Relaxed crystal structures

Ni2SnGe (Pbcm), relaxed in r2SCAN:
{"group": "Pbcm", "cell": {"a": 7.145, "b": 6.77, "c": 5.025}, "sites": [["Ni", "4c", 0.0915, 0.25, 0], ["Ni", "4c", 0.6591, 0.25, 0], ["Sn", "4d", 0.3754, 0.086, 0.25], ["Ge", "4d", 0.1253, 0.5534, 0.25]]}

Pd2SnGe (Pbcm), relaxed in r2SCAN:
{"group": "Pbcm", "cell": {"a": 7.276, "b": 7, "c": 5.727}, "sites": [["Pd", "4c", 0.0951, 0.25, 0], ["Pd", "4c", 0.6613, 0.25, 0], ["Sn", "4d", 0.3793, 0.0839, 0.25], ["Ge", "4d", 0.1241, 0.552, 0.25]]}

Ni2PbSi (Pbcm), relaxed in r2SCAN:
{"group": "Pbcm", "cell": {"a": 7.089, "b": 6.862, "c": 5.019}, "sites": [["Ni", "4c", 0.0699, 0.25, 0], ["Ni", "4c", 0.6938, 0.25, 0], ["Pb", "4d", 0.3762, 0.0891, 0.25], ["Si", "4d", 0.1144, 0.5425, 0.25]]}

Ni2PbSi (P21/c), no spin, relaxed in r2SCAN:
{"group": "P2_1/c", "cell": {"a": 7.113, "b": 6.43, "c": 5.302, "beta": 90.03}, "sites": [["Ni", "4e", 0.0679, 0.2035, 0.0017], ["Ni", "4e", 0.3013, 0.728, 0.4802], ["Pb", "4e", 0.3798, 0.0981, 0.2637], ["Si", "4e", 0.1103, 0.544, 0.1914]]}

Ni2SnSi (Pbcm), relaxed in r2SCAN:
{"group": "Pbcm", "cell": {"a": 6.806, "b": 6.805, "c": 4.96}, "sites": [["Ni", "4c", 0.0779, 0.25, 0], ["Ni", "4c", 0.6794, 0.25, 0], ["Sn", "4d", 0.3765, 0.0849, 0.25], ["Si", "4d", 0.12, 0.5426, 0.25]]}

Ni2PbGe (Pbcm), relaxed in r2SCAN:
{"group": "Pbcm", "cell": {"a": 7.22, "b": 6.934, "c": 5.106}, "sites": [["Ni", "4c", 0.0766, 0.25, 0], ["Ni", "4c", 0.6791, 0.25, 0], ["Pb", "4d", 0.3754, 0.0885, 0.25], ["Ge", "4d", 0.1211, 0.5456, 0.25]]}
